Relaxed point defects in Zn2Ga2O5 (Cmcm)

Each is one defect in a periodic cell, named by the atoms that it adds and removes. Nearby atoms may have rearranged, and its site needn't be the most stable one. Unless it was free, the lattice is the bulk crystal's, which may come from another functional.

Ga in place of one O atom (Ga25O59Zn24, charge +5), loosely relaxed in r2SCAN:
108
Lattice="-9.4267 0 0 -4.7133 -9.695 0 0 0 13.7607" pbc="T T T"
Ga -4.71 -2.305 0.136
O -6.34 -1.33 0.45
O -3.083 -1.327 0.468
O -9.437 -5.975 0.632
Ga -7.85 -2.476 0.555
Ga -1.58 -2.489 0.565
O -9.431 -1.477 0.686
O -6.257 -6.157 0.966
O -3.171 -6.181 1.025
Zn -4.699 -5.006 1.22
Zn -10.979 -5.21 1.521
Zn -7.883 -5.177 1.465
Ga -10.984 -9.665 1.765
Ga -7.854 -9.671 1.793
O -12.608 -8.794 1.797
O -6.237 -8.79 1.81
O -9.418 -8.68 1.857
O -4.713 -3.177 1.877
Ga -9.423 -0.126 1.993
O -11.036 -3.351 2.277
O -7.824 -3.339 2.268
Zn -6.195 -7.14 2.848
Zn -12.64 -7.229 3
Zn -9.423 -7.319 3.27
O -7.86 -6.229 3.336
Zn -6.138 -2.853 3.254
Zn -3.295 -2.848 3.262
O -10.985 -6.232 3.385
O -6.234 -0.905 3.372
O -3.164 -0.896 3.407
O -4.709 -6.15 3.484
Zn -9.431 -2.864 3.591
O -9.452 -0.902 3.653
O -4.718 -3.413 4.672
Zn -7.38 -5.227 4.833
Ga -11.07 -9.676 4.933
Zn -11.475 -5.227 4.881
Ga -7.782 -9.669 4.971
O -12.522 -8.567 5.013
Ga -4.708 -9.471 5.146
O -9.43 -8.601 5.112
O -6.334 -8.582 5.222
Zn -4.724 -5.39 5.246
O -10.733 -3.457 5.212
O -8.109 -3.46 5.205
O -6.229 -1.348 6.242
O -6.323 -5.775 6.311
O -3.138 -5.77 6.33
Ga -4.716 -2.5 6.313
O -3.2 -1.363 6.254
Ga -9.42 -4.247 6.399
O -9.413 -1.174 6.504
Ga -9.446 -7.715 6.815
Ga -7.792 -2.129 6.838
Ga -1.621 -2.117 6.839
O -9.454 -5.936 7.166
Ga -6.335 -7.315 7.3
O -4.68 -8.263 7.419
Ga -12.513 -7.234 7.413
O -11.025 -8.391 7.537
O -7.878 -8.389 7.552
O -4.72 -3.622 7.742
O -10.792 -3.687 7.799
O -8.057 -3.704 7.788
Zn -6.318 -4.55 8.412
Zn -3.107 -4.484 8.456
O -1.61 -1.053 8.643
Ga -9.418 -0.034 8.612
O -7.813 -1.071 8.653
O -4.723 -1.008 8.797
Ga -6.266 -0.01 8.876
Ga -3.175 -0.016 8.875
O -6.36 -6.438 9.015
Zn -9.428 -4.628 8.95
O -12.473 -6.37 9.086
Zn -4.728 -2.512 10.075
O -4.703 -8.833 10.222
O -6.329 -3.553 10.263
O -3.107 -3.52 10.283
Zn -7.861 -2.402 10.334
Zn -1.56 -2.388 10.339
Zn -4.711 -6.838 10.362
O -10.996 -8.865 10.486
O -7.866 -8.871 10.483
Zn -7.646 -6.937 10.498
O -9.429 -3.562 10.509
Zn -11.193 -6.928 10.558
O -9.416 -6.401 11.454
O -6.224 -6.392 11.758
O -3.199 -6.4 11.807
Ga -9.422 -0.064 11.823
O -7.896 -1.125 11.869
O -1.528 -1.114 11.868
Zn -6.298 -4.438 12.035
Zn -3.129 -4.443 12.039
O -4.712 -1.204 12.062
Ga -6.303 -0.185 12.06
Ga -3.125 -0.183 12.06
Zn -9.428 -4.507 12.296
O -4.714 -3.943 13.071
O -10.981 -8.389 13.245
O -7.865 -8.381 13.234
O -4.717 -8.443 13.158
Ga -9.425 -7.31 13.174
O -11.053 -3.898 13.19
O -7.799 -3.905 13.2
Ga -12.599 -7.375 13.412
Ga -6.253 -7.362 13.357

Ga in place of one O atom (Ga25O59Zn24, charge -1), loosely relaxed in r2SCAN:
108
Lattice="-9.4267 0 0 -4.7133 -9.695 0 0 0 13.7607" pbc="T T T"
O -9.426 -1.307 0.336
Ga -7.852 -2.431 0.414
Ga -1.605 -2.386 0.403
Ga -4.725 -2.397 0.481
O -6.296 -1.355 0.58
O -3.17 -1.327 0.593
O -9.439 -5.914 0.656
O -6.313 -5.955 0.835
O -3.109 -5.992 0.904
Ga -4.722 -9.551 1.599
Zn -10.922 -5.16 1.646
Zn -4.723 -5.183 1.614
O -12.498 -8.67 1.664
O -6.363 -8.67 1.72
Zn -7.923 -5.233 1.654
Ga -6.287 -0.037 1.945
O -9.45 -8.709 1.953
O -7.91 -3.308 2.045
Ga -3.169 -0.011 1.96
O -4.706 -3.302 2.122
O -10.987 -3.249 2.055
Zn -12.49 -7.205 3.129
Zn -6.328 -7.284 3.231
O -9.397 -0.831 3.164
O -7.916 -6.229 3.363
O -4.718 -6.224 3.356
O -10.919 -6.13 3.387
Zn -6.256 -2.966 3.445
Zn -9.425 -2.826 3.431
Zn -3.119 -2.913 3.481
O -6.266 -0.995 3.501
O -3.131 -0.947 3.531
Zn -9.455 -7.381 3.579
O -12.406 -8.504 4.64
Ga -4.641 -9.417 4.686
O -7.754 -3.472 4.692
O -6.336 -8.533 4.771
O -10.993 -3.372 4.754
O -4.663 -3.425 4.799
Ga -7.771 -9.674 5.124
O -9.411 -8.728 5.098
Ga -6.324 -0.003 5.081
Zn -7.821 -5.364 5.157
Zn -4.707 -5.364 5.158
Zn -11.043 -5.284 5.22
O -9.428 -6.031 5.986
O -6.26 -5.999 6.123
O -3.172 -6.024 6.123
Ga -7.712 -2.626 6.385
Ga -4.668 -2.509 6.429
O -6.15 -1.373 6.403
O -3.198 -1.358 6.442
Ga -1.616 -2.54 6.494
Ga -9.328 -1.052 6.49
Ga -9.434 -7.348 7.204
O -11.058 -8.378 7.363
O -7.817 -8.382 7.382
Ga -6.278 -7.254 7.397
Ga -12.584 -7.239 7.434
O -11.083 -3.958 7.64
O -4.719 -8.339 7.662
O -7.759 -3.917 7.679
O -4.689 -3.752 7.735
Zn -9.423 -4.486 8.456
Zn -6.219 -4.481 8.629
Ga -6.33 -0.088 8.631
Zn -3.168 -4.465 8.67
Ga -3.168 -0.075 8.677
O -4.746 -1.036 8.813
O -7.987 -0.939 8.821
O -9.428 -6.44 8.867
O -1.555 -0.96 8.948
Ga -4.772 -9.562 9.122
O -6.253 -6.399 9.063
O -3.16 -6.389 9.095
O -11.044 -8.791 10.217
O -7.892 -8.762 10.253
Zn -10.967 -6.82 10.271
Zn -7.873 -6.787 10.261
O -9.449 -3.49 10.272
Zn -7.88 -2.382 10.285
O -3.17 -3.473 10.404
O -6.283 -3.448 10.359
Zn -1.588 -2.381 10.392
Zn -4.717 -2.33 10.373
Zn -4.708 -6.752 10.479
O -4.757 -8.716 10.696
O -9.438 -6.338 11.557
O -6.302 -6.342 11.726
Ga -11.014 -9.693 11.814
Ga -7.876 -9.674 11.845
O -3.15 -6.377 11.778
O -7.829 -1.043 11.882
O -4.727 -0.985 11.902
O -1.644 -1.039 11.964
Zn -9.438 -4.432 12.059
Zn -6.282 -4.426 12.115
Zn -3.159 -4.469 12.16
Ga -9.439 -0.158 12.191
O -7.872 -3.719 12.925
O -10.999 -3.725 12.962
O -4.721 -3.744 13.046
O -10.971 -8.332 13.114
O -7.892 -8.308 13.138
Ga -9.441 -7.235 13.209
O -4.736 -8.353 13.383
Ga -12.541 -7.305 13.418
Ga -6.323 -7.264 13.359

Ga in place of one Zn atom (Ga25O60Zn23, charge +1), loosely relaxed in r2SCAN:
108
Lattice="-9.4267 0 0 -4.7133 -9.695 0 0 0 13.7607" pbc="T T T"
Ga -7.86 -2.461 0.449
Ga -4.716 -2.459 0.487
Ga -1.572 -2.465 0.454
O -9.43 -1.386 0.549
O -6.287 -1.389 0.565
O -3.144 -1.391 0.564
O -9.428 -5.991 0.824
O -6.276 -6.033 0.881
O -3.155 -6.034 0.877
Zn -10.996 -5.295 1.688
Zn -7.861 -5.29 1.69
Zn -4.714 -5.27 1.687
O -12.58 -8.746 1.899
O -9.431 -8.738 1.875
O -6.284 -8.749 1.894
Ga -9.431 -0.046 1.871
Ga -6.289 -0.03 1.871
Ga -3.149 -0.032 1.87
O -11.003 -3.374 2.094
O -7.868 -3.37 2.091
O -4.723 -3.364 2.141
Zn -12.566 -7.403 3.412
Zn -9.423 -7.404 3.427
Zn -6.281 -7.404 3.406
O -11 -6.29 3.449
O -7.848 -6.29 3.447
Zn -9.435 -2.963 3.43
Zn -3.125 -2.95 3.421
Zn -6.319 -2.943 3.419
O -9.428 -0.995 3.449
O -3.158 -0.986 3.45
O -6.276 -0.981 3.452
O -4.712 -6.221 3.555
O -4.718 -3.494 4.828
O -11.015 -3.379 4.766
O -7.85 -3.381 4.764
O -12.577 -8.724 5.008
O -9.429 -8.726 5.009
O -6.284 -8.725 5.001
Ga -9.431 -0.029 5.016
Ga -6.288 -0.015 5.021
Ga -3.145 -0.016 5.016
Zn -10.982 -5.29 5.175
Zn -7.876 -5.293 5.174
Ga -4.716 -5.309 5.237
O -6.233 -5.98 6.027
O -3.199 -5.979 6.028
O -9.43 -5.977 6.073
O -9.426 -1.394 6.321
O -6.279 -1.401 6.308
O -3.149 -1.397 6.31
Ga -7.856 -2.47 6.403
Ga -1.572 -2.466 6.405
Ga -4.713 -2.453 6.453
O -11.005 -8.299 7.425
O -7.847 -8.294 7.428
O -4.715 -8.298 7.433
Ga -12.572 -7.231 7.36
Ga -9.427 -7.227 7.36
Ga -6.281 -7.227 7.363
O -4.706 -3.844 7.598
O -7.839 -3.752 7.66
O -11.003 -3.748 7.661
Zn -9.421 -4.392 8.561
Zn -6.278 -4.371 8.606
Zn -3.134 -4.377 8.606
Ga -10.997 -9.674 8.728
Ga -7.854 -9.674 8.726
Ga -4.712 -9.675 8.735
O -7.854 -0.965 8.737
O -4.712 -0.984 8.697
O -1.571 -0.966 8.733
O -9.42 -6.317 8.989
O -6.275 -6.306 8.978
O -3.134 -6.311 8.976
O -10.99 -8.726 10.305
O -7.863 -8.725 10.303
O -4.713 -8.718 10.31
Zn -10.983 -6.746 10.323
Zn -7.849 -6.744 10.324
Zn -4.703 -6.743 10.326
O -9.43 -3.395 10.302
O -6.275 -3.363 10.314
O -3.156 -3.368 10.314
Zn -7.869 -2.271 10.328
Zn -1.567 -2.272 10.323
Zn -4.714 -2.238 10.344
O -9.419 -6.325 11.653
O -6.278 -6.303 11.658
O -3.135 -6.301 11.655
Ga -11 -9.659 11.897
Ga -7.849 -9.658 11.895
Ga -4.712 -9.662 11.898
O -7.855 -0.957 11.891
O -1.569 -0.956 11.887
O -4.712 -0.947 11.897
Zn -9.419 -4.4 12.045
Zn -6.27 -4.374 12.049
Zn -3.142 -4.372 12.051
O -10.991 -3.726 12.939
O -7.848 -3.726 12.938
O -4.708 -3.743 12.99
O -11.003 -8.299 13.198
O -7.848 -8.298 13.198
O -4.712 -8.295 13.194
Ga -12.569 -7.217 13.286
Ga -9.425 -7.231 13.29
Ga -6.279 -7.217 13.29
